Relaxed structures from a DFT study of H2 adsorbed on Al-terminated γ-TiAl(110)

They can include metastable forms and reference structures, such as a clean host or a free molecule. Learned potentials proposed many of the starting structures, and made any amorphous part.

A slab (Al48H2Ti36), relaxed in rev-vdW-DF2 with the first 48 atoms held:
86
Lattice="12.1905 0 0 -4.0635 11.2331 0 0 0 25" pbc="T T F"
Al 0 1.404 6
Al 4.064 1.404 6
Al 8.127 1.404 6
Al 0 4.212 6
Al 4.064 4.212 6
Al 8.127 4.212 6
Al 0 7.021 6
Al 4.064 7.021 6
Al 8.127 7.021 6
Al 0 9.829 6
Al 4.064 9.829 6
Al 8.127 9.829 6
Ti 2.032 0 7.404
Ti 6.095 0 7.404
Ti 10.159 0 7.404
Ti 2.032 2.808 7.404
Ti 6.095 2.808 7.404
Ti 10.159 2.808 7.404
Ti -2.032 5.617 7.404
Ti 2.032 5.617 7.404
Ti 6.095 5.617 7.404
Ti -2.032 8.425 7.404
Ti 2.032 8.425 7.404
Ti 6.095 8.425 7.404
Al 0 1.404 8.808
Al 4.064 1.404 8.808
Al 8.127 1.404 8.808
Al 0 4.212 8.808
Al 4.064 4.212 8.808
Al 8.127 4.212 8.808
Al 0 7.021 8.808
Al 4.064 7.021 8.808
Al 8.127 7.021 8.808
Al 0 9.829 8.808
Al 4.064 9.829 8.808
Al 8.127 9.829 8.808
Ti 2.032 0 10.212
Ti 6.095 0 10.212
Ti 10.159 0 10.212
Ti 2.032 2.808 10.212
Ti 6.095 2.808 10.212
Ti 10.159 2.808 10.212
Ti -2.032 5.617 10.212
Ti 2.032 5.617 10.212
Ti 6.095 5.617 10.212
Ti -2.032 8.425 10.212
Ti 2.032 8.425 10.212
Ti 6.095 8.425 10.212
Al 0 1.404 11.636
Al 4.064 1.404 11.636
Al 8.127 1.404 11.636
Al 0 4.212 11.636
Al 4.064 4.212 11.636
Al 8.127 4.212 11.636
Al 0 7.021 11.636
Al 4.064 7.021 11.636
Al 8.127 7.021 11.636
Al 0 9.829 11.636
Al 4.063 9.829 11.636
Al 8.127 9.829 11.636
Ti 2.032 0 13.049
Ti 6.095 0 13.049
Ti 10.159 0 13.049
Ti 2.032 2.809 13.049
Ti 6.095 2.808 13.049
Ti 10.159 2.808 13.049
Ti -2.032 5.617 13.048
Ti 2.032 5.617 13.047
Ti 6.096 5.617 13.048
Ti -2.032 8.425 13.049
Ti 2.032 8.424 13.049
Ti 6.095 8.425 13.049
Al 0 1.404 14.369
Al 4.063 1.405 14.37
Al 8.127 1.404 14.369
Al 0 4.213 14.368
Al 4.064 4.213 14.369
Al 8.127 4.212 14.369
Al 0 7.02 14.368
Al 4.064 7.02 14.368
Al 8.127 7.021 14.369
Al 0 9.829 14.37
Al 4.063 9.829 14.37
Al 8.127 9.829 14.369
H 1.997 5.785 17.331
H 1.983 5.81 18.083

A slab (Al48H2Ti36), relaxed in rev-vdW-DF2 with the first 48 atoms held:
86
Lattice="12.1905 0 0 -4.0635 11.2331 0 0 0 25" pbc="T T F"
Al 0 1.404 6
Al 4.064 1.404 6
Al 8.127 1.404 6
Al 0 4.212 6
Al 4.064 4.212 6
Al 8.127 4.212 6
Al 0 7.021 6
Al 4.064 7.021 6
Al 8.127 7.021 6
Al 0 9.829 6
Al 4.064 9.829 6
Al 8.127 9.829 6
Ti 2.032 0 7.404
Ti 6.095 0 7.404
Ti 10.159 0 7.404
Ti 2.032 2.808 7.404
Ti 6.095 2.808 7.404
Ti 10.159 2.808 7.404
Ti -2.032 5.617 7.404
Ti 2.032 5.617 7.404
Ti 6.095 5.617 7.404
Ti -2.032 8.425 7.404
Ti 2.032 8.425 7.404
Ti 6.095 8.425 7.404
Al 0 1.404 8.808
Al 4.064 1.404 8.808
Al 8.127 1.404 8.808
Al 0 4.212 8.808
Al 4.064 4.212 8.808
Al 8.127 4.212 8.808
Al 0 7.021 8.808
Al 4.064 7.021 8.808
Al 8.127 7.021 8.808
Al 0 9.829 8.808
Al 4.064 9.829 8.808
Al 8.127 9.829 8.808
Ti 2.032 0 10.212
Ti 6.095 0 10.212
Ti 10.159 0 10.212
Ti 2.032 2.808 10.212
Ti 6.095 2.808 10.212
Ti 10.159 2.808 10.212
Ti -2.032 5.617 10.212
Ti 2.032 5.617 10.212
Ti 6.095 5.617 10.212
Ti -2.032 8.425 10.212
Ti 2.032 8.425 10.212
Ti 6.095 8.425 10.212
Al 0 1.404 11.636
Al 4.064 1.404 11.636
Al 8.127 1.404 11.636
Al 0 4.212 11.636
Al 4.064 4.213 11.636
Al 8.127 4.213 11.636
Al 0 7.021 11.636
Al 4.063 7.021 11.636
Al 8.127 7.021 11.636
Al 0 9.829 11.636
Al 4.063 9.829 11.636
Al 8.127 9.829 11.636
Ti 2.032 0 13.049
Ti 6.095 0 13.049
Ti 10.159 0 13.049
Ti 2.032 2.808 13.047
Ti 6.096 2.808 13.048
Ti 10.158 2.808 13.048
Ti -2.032 5.617 13.049
Ti 2.032 5.616 13.049
Ti 6.095 5.617 13.049
Ti -2.031 8.425 13.049
Ti 2.031 8.425 13.049
Ti 6.095 8.425 13.049
Al 0 1.405 14.369
Al 4.064 1.405 14.369
Al 8.127 1.404 14.369
Al 0 4.212 14.369
Al 4.064 4.212 14.369
Al 8.127 4.213 14.369
Al 0 7.02 14.37
Al 4.063 7.02 14.37
Al 8.127 7.021 14.369
Al 0 9.829 14.37
Al 4.063 9.829 14.369
Al 8.127 9.829 14.369
H 2.023 2.801 17.339
H 2.014 2.803 18.092

A slab (Al48H2Ti36), relaxed in rev-vdW-DF2 with the first 48 atoms held:
86
Lattice="12.1905 0 0 -4.0635 11.2331 0 0 0 25" pbc="T T F"
Al 0 1.404 6
Al 4.064 1.404 6
Al 8.127 1.404 6
Al 0 4.212 6
Al 4.064 4.212 6
Al 8.127 4.212 6
Al 0 7.021 6
Al 4.064 7.021 6
Al 8.127 7.021 6
Al 0 9.829 6
Al 4.064 9.829 6
Al 8.127 9.829 6
Ti 2.032 0 7.404
Ti 6.095 0 7.404
Ti 10.159 0 7.404
Ti 2.032 2.808 7.404
Ti 6.095 2.808 7.404
Ti 10.159 2.808 7.404
Ti -2.032 5.617 7.404
Ti 2.032 5.617 7.404
Ti 6.095 5.617 7.404
Ti -2.032 8.425 7.404
Ti 2.032 8.425 7.404
Ti 6.095 8.425 7.404
Al 0 1.404 8.808
Al 4.064 1.404 8.808
Al 8.127 1.404 8.808
Al 0 4.212 8.808
Al 4.064 4.212 8.808
Al 8.127 4.212 8.808
Al 0 7.021 8.808
Al 4.064 7.021 8.808
Al 8.127 7.021 8.808
Al 0 9.829 8.808
Al 4.064 9.829 8.808
Al 8.127 9.829 8.808
Ti 2.032 0 10.212
Ti 6.095 0 10.212
Ti 10.159 0 10.212
Ti 2.032 2.808 10.212
Ti 6.095 2.808 10.212
Ti 10.159 2.808 10.212
Ti -2.032 5.617 10.212
Ti 2.032 5.617 10.212
Ti 6.095 5.617 10.212
Ti -2.032 8.425 10.212
Ti 2.032 8.425 10.212
Ti 6.095 8.425 10.212
Al 0 1.404 11.636
Al 4.064 1.404 11.636
Al 8.127 1.404 11.636
Al 0 4.212 11.636
Al 4.064 4.212 11.636
Al 8.127 4.212 11.636
Al 0 7.021 11.636
Al 4.064 7.021 11.636
Al 8.127 7.021 11.636
Al 0 9.829 11.636
Al 4.064 9.829 11.636
Al 8.127 9.829 11.636
Ti 2.031 0 13.049
Ti 6.095 0 13.049
Ti 10.159 0 13.049
Ti 2.032 2.808 13.049
Ti 6.095 2.808 13.049
Ti 10.159 2.809 13.049
Ti -2.032 5.617 13.047
Ti 2.032 5.617 13.048
Ti 6.095 5.617 13.048
Ti -2.032 8.425 13.049
Ti 2.032 8.425 13.049
Ti 6.096 8.425 13.049
Al 0 1.405 14.37
Al 4.063 1.404 14.369
Al 8.127 1.405 14.369
Al 0.001 4.213 14.368
Al 4.064 4.212 14.369
Al 8.127 4.213 14.368
Al 0 7.02 14.369
Al 4.064 7.021 14.369
Al 8.127 7.02 14.369
Al 0 9.829 14.369
Al 4.064 9.829 14.369
Al 8.127 9.829 14.37
H 10.192 5.332 17.356
H 10.204 5.296 18.107

A slab (Al48H2Ti36), relaxed in rev-vdW-DF2 with the first 48 atoms held:
86
Lattice="12.1905 0 0 -4.0635 11.2331 0 0 0 25" pbc="T T F"
Al 0 1.404 6
Al 4.064 1.404 6
Al 8.127 1.404 6
Al 0 4.212 6
Al 4.064 4.212 6
Al 8.127 4.212 6
Al 0 7.021 6
Al 4.064 7.021 6
Al 8.127 7.021 6
Al 0 9.829 6
Al 4.064 9.829 6
Al 8.127 9.829 6
Ti 2.032 0 7.404
Ti 6.095 0 7.404
Ti 10.159 0 7.404
Ti 2.032 2.808 7.404
Ti 6.095 2.808 7.404
Ti 10.159 2.808 7.404
Ti -2.032 5.617 7.404
Ti 2.032 5.617 7.404
Ti 6.095 5.617 7.404
Ti -2.032 8.425 7.404
Ti 2.032 8.425 7.404
Ti 6.095 8.425 7.404
Al 0 1.404 8.808
Al 4.064 1.404 8.808
Al 8.127 1.404 8.808
Al 0 4.212 8.808
Al 4.064 4.212 8.808
Al 8.127 4.212 8.808
Al 0 7.021 8.808
Al 4.064 7.021 8.808
Al 8.127 7.021 8.808
Al 0 9.829 8.808
Al 4.064 9.829 8.808
Al 8.127 9.829 8.808
Ti 2.032 0 10.212
Ti 6.095 0 10.212
Ti 10.159 0 10.212
Ti 2.032 2.808 10.212
Ti 6.095 2.808 10.212
Ti 10.159 2.808 10.212
Ti -2.032 5.617 10.212
Ti 2.032 5.617 10.212
Ti 6.095 5.617 10.212
Ti -2.032 8.425 10.212
Ti 2.032 8.425 10.212
Ti 6.095 8.425 10.212
Al 0 1.404 11.636
Al 4.064 1.404 11.636
Al 8.127 1.404 11.636
Al 0 4.212 11.636
Al 4.064 4.212 11.636
Al 8.127 4.212 11.636
Al 0 7.02 11.636
Al 4.064 7.021 11.636
Al 8.127 7.021 11.636
Al 0 9.829 11.636
Al 4.064 9.829 11.636
Al 8.127 9.829 11.636
Ti 2.032 0 13.049
Ti 6.095 -0.001 13.049
Ti 10.159 0 13.049
Ti 2.032 2.808 13.049
Ti 6.095 2.808 13.049
Ti 10.159 2.808 13.049
Ti -2.033 5.616 13.048
Ti 2.032 5.616 13.047
Ti 6.096 5.616 13.048
Ti -2.032 8.424 13.049
Ti 2.032 8.424 13.049
Ti 6.095 8.425 13.049
Al 0 1.404 14.37
Al 4.064 1.404 14.37
Al 8.127 1.404 14.369
Al 0 4.212 14.369
Al 4.064 4.212 14.369
Al 8.127 4.212 14.369
Al 0 7.02 14.368
Al 4.064 7.02 14.368
Al 8.127 7.02 14.369
Al 0 9.828 14.37
Al 4.063 9.828 14.37
Al 8.127 9.829 14.369
H 2.05 5.773 17.311
H 2.067 5.788 18.063

A slab (Al48H2Ti36), relaxed in rev-vdW-DF2 with the first 48 atoms held:
86
Lattice="12.1905 0 0 -4.0635 11.2331 0 0 0 25" pbc="T T F"
Al 0 1.404 6
Al 4.064 1.404 6
Al 8.127 1.404 6
Al 0 4.212 6
Al 4.064 4.212 6
Al 8.127 4.212 6
Al 0 7.021 6
Al 4.064 7.021 6
Al 8.127 7.021 6
Al 0 9.829 6
Al 4.064 9.829 6
Al 8.127 9.829 6
Ti 2.032 0 7.404
Ti 6.095 0 7.404
Ti 10.159 0 7.404
Ti 2.032 2.808 7.404
Ti 6.095 2.808 7.404
Ti 10.159 2.808 7.404
Ti -2.032 5.617 7.404
Ti 2.032 5.617 7.404
Ti 6.095 5.617 7.404
Ti -2.032 8.425 7.404
Ti 2.032 8.425 7.404
Ti 6.095 8.425 7.404
Al 0 1.404 8.808
Al 4.064 1.404 8.808
Al 8.127 1.404 8.808
Al 0 4.212 8.808
Al 4.064 4.212 8.808
Al 8.127 4.212 8.808
Al 0 7.021 8.808
Al 4.064 7.021 8.808
Al 8.127 7.021 8.808
Al 0 9.829 8.808
Al 4.064 9.829 8.808
Al 8.127 9.829 8.808
Ti 2.032 0 10.212
Ti 6.095 0 10.212
Ti 10.159 0 10.212
Ti 2.032 2.808 10.212
Ti 6.095 2.808 10.212
Ti 10.159 2.808 10.212
Ti -2.032 5.617 10.212
Ti 2.032 5.617 10.212
Ti 6.095 5.617 10.212
Ti -2.032 8.425 10.212
Ti 2.032 8.425 10.212
Ti 6.095 8.425 10.212
Al 0 1.405 11.636
Al 4.064 1.404 11.636
Al 8.127 1.405 11.636
Al 0 4.213 11.636
Al 4.064 4.213 11.636
Al 8.127 4.213 11.636
Al 0 7.021 11.636
Al 4.064 7.021 11.636
Al 8.127 7.021 11.636
Al 0 9.829 11.636
Al 4.064 9.829 11.636
Al 8.127 9.829 11.636
Ti 2.032 0.001 13.049
Ti 6.095 0.001 13.049
Ti 10.159 0.001 13.049
Ti 2.032 2.809 13.049
Ti 6.095 2.809 13.049
Ti 10.159 2.809 13.049
Ti -2.032 5.617 13.047
Ti 2.033 5.617 13.048
Ti 6.095 5.617 13.048
Ti -2.032 8.425 13.049
Ti 2.032 8.426 13.049
Ti 6.095 8.425 13.049
Al 0 1.405 14.37
Al 4.063 1.405 14.369
Al 8.127 1.405 14.369
Al 0 4.214 14.368
Al 4.064 4.213 14.369
Al 8.127 4.213 14.369
Al 0 7.021 14.368
Al 4.064 7.021 14.369
Al 8.127 7.021 14.368
Al 0 9.829 14.37
Al 4.064 9.83 14.369
Al 8.127 9.829 14.37
H -1.999 5.674 17.342
H -1.997 5.676 18.094
